Relaxed structures: I41/amd Sn(110) on P4/nmm PaAs2(001)

5 cells of Sn(110) on 4 of PaAs2(001), with [1-10] along [100]; the film is strained by +0.4% and −3.1% in the plane and +1.4% along its normal. The learned potential PET-MAD placed the film on the substrate, for up to three pairs of terminations. DFT then relaxed up to 6 Å on each side of the interface, with the rest of the substrate held and the rest of the film rigid, and the same atoms of each slab alone.

The interface (As32Pa16Sn30), relaxed in r2SCAN+rVV10:
78
Lattice="-7.9954 0 0 -3.9977 -7.9954 0 0 0 40.32" pbc="T T F"
As -10.001 -7.993 6.769
As -6.003 -7.993 6.769
As -6.003 -3.995 6.769
As -2.005 -3.995 6.769
Pa -7.999 -5.99 7.521
Pa -4.002 -5.99 7.521
Pa -7.999 -1.993 7.521
Pa -4.002 -1.993 7.521
As -10.003 -6.007 9.759
As -6.005 -6.007 9.759
As -7.992 -4.003 9.758
As -3.994 -4.003 9.758
As -6.005 -2.009 9.759
As -2.008 -2.009 9.759
As -7.992 -0.005 9.758
As -3.994 -0.005 9.758
Pa -5.997 -3.998 12.03
Pa -1.999 -3.998 12.03
Pa -5.997 0 12.03
Pa -1.999 0 12.03
As -7.995 -5.997 12.704
As -3.998 -5.997 12.704
As -7.995 -1.999 12.704
As -3.998 -1.999 12.704
As -5.997 -3.998 14.963
As -1.999 -3.998 14.963
As -5.997 0 14.963
As -1.999 0 14.963
Pa -7.995 -5.997 15.636
Pa -3.998 -5.997 15.636
Pa -7.995 -1.999 15.636
Pa -3.998 -1.999 15.636
As -11.987 -7.986 17.901
As -10.007 -6.007 17.897
As -6.005 -5.982 17.91
As -8.012 -3.999 17.902
As -4.015 -3.995 17.903
As -5.999 -1.986 17.904
As -2.01 -2.017 17.905
As -4.031 -0.013 17.899
Pa -10.016 -7.991 20.147
Pa -6.022 -7.994 20.111
Pa -6.028 -3.996 20.142
Pa -2.019 -3.997 20.132
As -8.017 -6.003 20.879
As -4.034 -5.992 20.917
As -8.03 -1.99 20.874
As -4.012 -2.002 20.946
Sn -10.148 -6.396 23.14
Sn -6.148 -1.595 23.154
Sn -6.183 -4.747 23.319
Sn -2.118 -3.187 23.288
Sn -6.124 -7.914 23.363
Sn -4.232 -6.823 25.303
Sn -8.268 -5.256 25.305
Sn -4.241 -3.646 25.28
Sn -8.263 -2.021 25.272
Sn -4.214 -0.472 25.324
Sn -10.327 -7.901 27.391
Sn -6.305 -6.309 27.427
Sn -2.346 -4.68 27.399
Sn -6.319 -3.113 27.406
Sn -2.319 -1.51 27.43
Sn -8.348 -7.023 29.471
Sn -4.35 -5.423 29.471
Sn -8.348 -3.824 29.471
Sn -4.35 -2.225 29.471
Sn -0.353 -0.626 29.471
Sn -6.348 -7.834 31.613
Sn -10.346 -6.235 31.613
Sn -6.348 -4.636 31.613
Sn -2.35 -3.037 31.613
Sn -6.348 -1.438 31.613
Sn -4.351 -7.03 33.648
Sn -8.348 -5.431 33.648
Sn -4.351 -3.831 33.648
Sn -8.348 -2.232 33.648
Sn -4.351 -0.633 33.648

The strained slab of I41/amd Sn(110) alone (Sn30), relaxed in r2SCAN+rVV10:
30
Lattice="-7.9954 0 0 -3.9977 -7.9954 0 0 0 24" pbc="T T F"
Sn -10.18 -6.552 6.792
Sn -6.179 -4.954 6.792
Sn -2.184 -3.353 6.79
Sn -6.179 -1.755 6.793
Sn -2.183 -0.155 6.79
Sn -8.394 -5.099 8.75
Sn -8.394 -1.902 8.749
Sn -4.396 -6.699 8.752
Sn -4.395 -3.5 8.752
Sn -4.395 -0.302 8.751
Sn -6.43 -6.414 10.986
Sn -2.432 -4.816 10.985
Sn -6.43 -3.216 10.986
Sn -2.432 -1.617 10.985
Sn -6.429 -0.018 10.986
Sn -8.584 -6.757 13.013
Sn -4.586 -5.158 13.013
Sn -8.584 -3.559 13.013
Sn -4.586 -1.96 13.013
Sn -0.589 -0.36 13.013
Sn -6.584 -7.568 15.155
Sn -10.581 -5.969 15.155
Sn -6.584 -4.37 15.155
Sn -2.586 -2.771 15.155
Sn -6.584 -1.172 15.155
Sn -4.587 -6.764 17.189
Sn -8.584 -5.165 17.189
Sn -4.586 -3.566 17.189
Sn -8.584 -1.967 17.189
Sn -4.586 -0.368 17.189
